Relaxed surfaces of CrCo2 (P63/mmc)

Miller indices refer to the conventional cell with roughly a = 2.5 Å, c = 12.2 Å. A slab's termination, or an adsorbate's site, needn't be the most stable one. Unless it was free, the lattice is the bulk crystal's, which may come from another functional.

A (0001) slab (4 Co and 2 Cr atoms, net moment 0.8 μB), relaxed in RPBE:
6
Lattice="2.5203 0 0 -1.2601 2.1826 0 0 0 24.3244" pbc="T T F"
Co 1.26 0.728 7.219
Cr 0 1.455 9.139
Co 1.26 0.728 11.142
Co 0 1.455 13.182
Cr 1.26 0.728 15.186
Co 0 1.455 17.105

A (0001) slab with C added as an adsorbate (1 C, 28 Co and 14 Cr atoms, net moment 4.5 μB), relaxed in RPBE with the first 21 atoms held:
43
Lattice="-1.2601 6.5479 0 -6.3007 2.1826 0 0 0 24.3244" pbc="T T F"
Co -1.26 0.728 5.969
Co -5.041 2.91 5.969
Co -2.52 2.91 5.969
Co -6.301 5.093 5.969
Co -3.78 5.093 5.969
Co -1.26 5.093 5.969
Co -5.041 7.275 5.969
Cr -2.52 1.455 7.888
Cr -6.301 3.638 7.888
Cr -3.78 3.638 7.888
Cr -1.26 3.638 7.888
Cr -5.041 5.82 7.888
Cr -2.52 5.82 7.888
Cr -6.301 8.003 7.888
Co -1.26 0.728 9.892
Co -5.041 2.91 9.892
Co -2.52 2.91 9.892
Co -6.301 5.093 9.892
Co -3.78 5.093 9.892
Co -1.26 5.093 9.892
Co -5.041 7.275 9.892
Co -2.517 1.454 11.947
Co -6.303 3.635 11.947
Co -3.78 3.638 11.936
Co -1.261 3.64 11.933
Co -5.042 5.819 11.933
Co -2.521 5.824 11.947
Co -6.298 8.003 11.933
Cr -5.03 2.9 13.928
Cr -2.517 2.925 13.928
Cr -6.304 5.097 13.933
Cr -3.795 5.089 13.928
Cr -1.255 5.094 13.933
Cr -5.042 7.271 13.933
Cr -1.26 0.728 13.955
Co -2.597 1.512 15.946
Co -3.78 3.638 15.858
Co -6.213 3.676 15.946
Co -1.258 3.678 15.863
Co -2.531 5.725 15.946
Co -5.077 5.802 15.863
Co -6.267 7.981 15.863
C -1.26 0.728 16.824

A (0001) slab with O added as an adsorbate (28 Co, 14 Cr and 1 O atoms, net moment 3.8 μB), relaxed in RPBE with the first 21 atoms held:
43
Lattice="-1.2601 6.5479 0 -6.3007 2.1826 0 0 0 24.3244" pbc="T T F"
Co -1.26 0.728 5.969
Co -5.041 2.91 5.969
Co -2.52 2.91 5.969
Co -6.301 5.093 5.969
Co -3.78 5.093 5.969
Co -1.26 5.093 5.969
Co -5.041 7.275 5.969
Cr -2.52 1.455 7.888
Cr -6.301 3.638 7.888
Cr -3.78 3.638 7.888
Cr -1.26 3.638 7.888
Cr -5.041 5.82 7.888
Cr -2.52 5.82 7.888
Cr -6.301 8.003 7.888
Co -1.26 0.728 9.892
Co -5.041 2.91 9.892
Co -2.52 2.91 9.892
Co -6.301 5.093 9.892
Co -3.78 5.093 9.892
Co -1.26 5.093 9.892
Co -5.041 7.275 9.892
Co -2.521 1.456 11.938
Co -6.301 3.637 11.938
Co -3.78 3.636 11.94
Co -1.26 3.638 11.939
Co -5.042 5.821 11.939
Co -2.519 5.821 11.939
Co -6.301 8.003 11.939
Cr -1.266 0.725 13.949
Cr -5.035 2.904 13.944
Cr -2.519 2.917 13.95
Cr -6.296 5.088 13.949
Cr -3.781 5.093 13.891
Cr -1.258 5.101 13.944
Cr -5.049 7.273 13.943
Co -2.533 1.522 15.853
Co -6.352 3.593 15.853
Co -3.783 3.61 15.942
Co -1.196 3.615 15.853
Co -5.064 5.837 15.941
Co -2.495 5.832 15.941
Co -6.301 8.003 15.856
O -3.781 5.093 17.042

A (0001) slab with O added as an adsorbate (28 Co, 14 Cr and 1 O atoms, net moment 3 μB), relaxed in RPBE with the first 21 atoms held:
43
Lattice="-1.2601 6.5479 0 -6.3007 2.1826 0 0 0 24.3244" pbc="T T F"
Co -1.26 0.728 5.969
Co -5.041 2.91 5.969
Co -2.52 2.91 5.969
Co -6.301 5.093 5.969
Co -3.78 5.093 5.969
Co -1.26 5.093 5.969
Co -5.041 7.275 5.969
Cr -2.52 1.455 7.888
Cr -6.301 3.638 7.888
Cr -3.78 3.638 7.888
Cr -1.26 3.638 7.888
Cr -5.041 5.82 7.888
Cr -2.52 5.82 7.888
Cr -6.301 8.003 7.888
Co -1.26 0.728 9.892
Co -5.041 2.91 9.892
Co -2.52 2.91 9.892
Co -6.301 5.093 9.892
Co -3.78 5.093 9.892
Co -1.26 5.093 9.892
Co -5.041 7.275 9.892
Co -2.515 1.453 11.938
Co -6.301 3.634 11.947
Co -3.785 3.634 11.938
Co -1.261 3.644 11.938
Co -5.041 5.82 11.933
Co -2.517 5.822 11.947
Co -6.304 8.005 11.947
Cr -2.52 2.91 13.928
Cr -6.299 5.086 13.92
Cr -3.776 5.098 13.92
Cr -5.047 7.277 13.92
Cr -1.265 0.726 13.956
Cr -5.04 2.915 13.956
Cr -1.256 5.089 13.956
Co -2.6 1.473 15.849
Co -1.236 3.56 15.849
Co -3.725 3.697 15.849
Co -5.041 5.82 15.825
Co -6.306 3.602 15.971
Co -2.487 5.834 15.971
Co -6.329 8.025 15.971
O 0 0 17.177
